Relaxed surfaces of Sr4Zr2TiO8Se2 (Pc)

Miller indices refer to the conventional cell with roughly a = 16.5 Å, b = 5.8 Å, c = 5.8 Å, beta = 100.2°. A slab's termination, or an adsorbate's site, needn't be the most stable one. Unless it was free, the lattice is the bulk crystal's, which may come from another functional.

A (100) slab (16 O, 4 Se, 8 Sr, 2 Ti and 4 Zr atoms), relaxed in r2SCAN with the first 14 atoms held:
34
Lattice="5.8581 0 0 0 5.8776 0 0 0 28.7381" pbc="T T F"
O 4.177 1.32 12.491
Sr 1.486 1.594 12.475
O 1.681 4.259 12.491
Sr 4.372 4.533 12.475
O 5.845 2.788 14.247
O 0.013 5.727 14.247
Ti 4.383 1.678 14.367
Ti 1.475 4.617 14.367
O 2.798 0.002 14.495
O 3.061 2.941 14.495
O 4.556 1.323 16.245
Sr 1.397 1.591 16.24
O 1.302 4.262 16.245
Sr 4.461 4.53 16.24
Se 4.434 1.427 7.676
Se 1.424 4.366 7.676
Sr 1.499 1.428 8.375
Sr 4.36 4.367 8.375
Zr 4.383 1.459 10.442
O 2.654 2.62 10.367
Zr 1.475 4.397 10.442
O 3.204 5.559 10.367
O 0.268 0.226 10.559
O 5.59 3.165 10.559
O 2.655 2.623 18.241
O 3.204 5.562 18.241
O 0.283 0.238 18.315
Zr 4.389 1.468 18.3
O 5.575 3.177 18.315
Zr 1.469 4.407 18.3
Sr 1.446 1.449 20.348
Sr 4.412 4.388 20.348
Se 4.375 1.441 21.059
Se 1.484 4.38 21.059

A (010) slab (32 O, 8 Se, 16 Sr, 4 Ti and 8 Zr atoms), relaxed in r2SCAN:
68
Lattice="5.8776 0 0 2.9434 16.0041 0 0 0 26.8533" pbc="T T F"
O 0.347 0 8.243
O 2.542 3.926 8.172
O 5.485 12.082 8.172
Se 4.475 6.561 8.696
Se 7.416 9.445 8.69
Sr 1.504 6.073 8.792
Sr 4.444 9.935 8.795
O 4.282 1.83 9.128
O 7.229 14.174 9.135
Sr 1.547 1.946 9.176
Zr 4.174 3.899 9.185
Zr 7.116 12.105 9.185
Sr 4.488 14.059 9.181
Ti 4.807 0.001 9.267
O 6.164 3.914 10.184
O 3.23 12.084 10.184
O 2.623 0.002 10.478
O 5.639 0.005 10.884
O 3.25 3.947 10.931
O 6.192 12.055 10.93
Se 1.444 6.723 11.844
Se 4.39 9.282 11.848
Sr 4.378 6.147 11.923
Sr 7.323 9.857 11.919
Ti 1.606 0.002 11.977
Zr 1.35 4 11.965
Zr 4.292 12.004 11.966
O 1.366 1.947 12.066
Sr 4.439 1.904 12.088
O 4.309 14.059 12.06
Sr 7.381 14.104 12.087
O 5.515 4.053 13.115
O 2.578 11.956 13.115
O 2.989 -0.001 13.22
O 0.05 -0.001 13.634
O 2.576 4.053 13.738
O 5.517 11.956 13.739
Sr 1.5 1.904 14.765
O 4.305 1.947 14.787
Sr 4.442 14.104 14.767
O 7.248 14.059 14.794
Ti 4.545 0.002 14.876
Zr 4.288 4 14.888
Sr 1.439 6.147 14.93
Sr 4.384 9.857 14.935
Zr 7.23 12.004 14.887
Se 4.383 6.723 15.009
Se 7.329 9.282 15.005
O 6.189 3.947 15.922
O 3.253 12.055 15.923
O 2.7 0.005 15.97
O 5.562 0.002 16.375
O 3.225 3.914 16.669
O 6.168 12.084 16.67
Ti 1.868 0.001 17.586
O 1.343 1.83 17.726
Sr 4.486 1.946 17.678
Zr 1.236 3.899 17.668
Zr 4.177 12.105 17.668
Sr 7.427 14.059 17.672
O 4.29 14.174 17.718
Sr 4.442 6.073 18.062
Sr 7.383 9.935 18.058
Se 1.536 6.561 18.157
Se 4.477 9.445 18.163
O 3.286 0 18.61
O 5.481 3.926 18.681
O 2.546 12.082 18.681

A (110) slab (32 O, 8 Se, 16 Sr, 4 Ti and 8 Zr atoms), relaxed in r2SCAN with the first 30 atoms held:
68
Lattice="5.8776 0 0 2.9434 17.0426 0 0 0 28.5572" pbc="T T F"
O 7.197 11.831 12.036
Sr 4.383 3.157 12.182
Sr 4.533 11.749 12.214
Se 1.436 3.737 12.455
O 5.561 0.704 12.584
O 3.155 9.544 12.711
Ti 7.556 13.522 12.874
O 2.623 0.518 13.092
O 6.094 9.365 13.201
Se 4.37 6.269 13.295
Sr 1.433 6.812 13.595
Sr 4.53 15.254 13.591
O 7.201 15.226 13.682
Zr 4.403 0.161 14.226
O 2.788 12.907 14.206
O 5.727 12.898 14.231
Zr 4.399 8.829 14.298
Sr 1.444 2.131 14.983
Sr 7.472 10.728 15.005
Se 4.375 2.751 15.149
O 4.259 10.675 15.193
O 2.619 8.344 15.377
O 3.173 16.823 15.356
Ti 4.617 12.508 15.645
O 5.558 8.156 15.891
O 6.112 16.631 15.88
Se 1.431 5.227 16.142
O 4.262 14.331 16.128
Sr 7.469 14.293 16.215
Sr 4.372 5.835 16.263
Se 4.37 8.768 7.448
Sr 7.365 9.186 7.968
O 6.369 11.399 8.054
Zr 4.67 11.028 8.839
O 6.263 14.919 9.23
O 4.16 12.963 9.42
Sr 7.562 12.815 9.625
O 2.704 10.447 9.921
Ti 4.841 14.609 10.184
Se 1.39 7.33 10.461
O 5.521 10.257 10.459
O 4.155 16.375 10.547
O 3.336 1.495 10.628
Sr 4.332 8.039 10.661
Sr 7.518 16.369 10.813
Zr 1.678 1.146 11.499
Zr 7.385 9.872 11.517
O 2.849 14.109 11.63
O 5.739 14.089 11.672
O 5.812 12.1 16.934
O 2.811 12.165 16.932
Zr 1.687 7.809 17.009
Zr 4.451 16.17 16.996
Sr 4.584 9.67 17.624
Sr 4.35 0.931 17.809
O 7.128 9.734 17.769
O 3.343 7.514 17.887
O 8.481 15.675 18.03
Se 1.399 1.639 18.127
Ti 7.781 11.471 18.345
O 5.635 15.486 18.55
Sr 4.616 13.18 18.942
O 3.325 11.059 19.261
O 7.054 12.984 19.282
Zr 7.6 14.95 19.668
O 3.419 14.607 20.475
Sr 4.412 16.804 20.568
Se 4.351 0.172 21.034
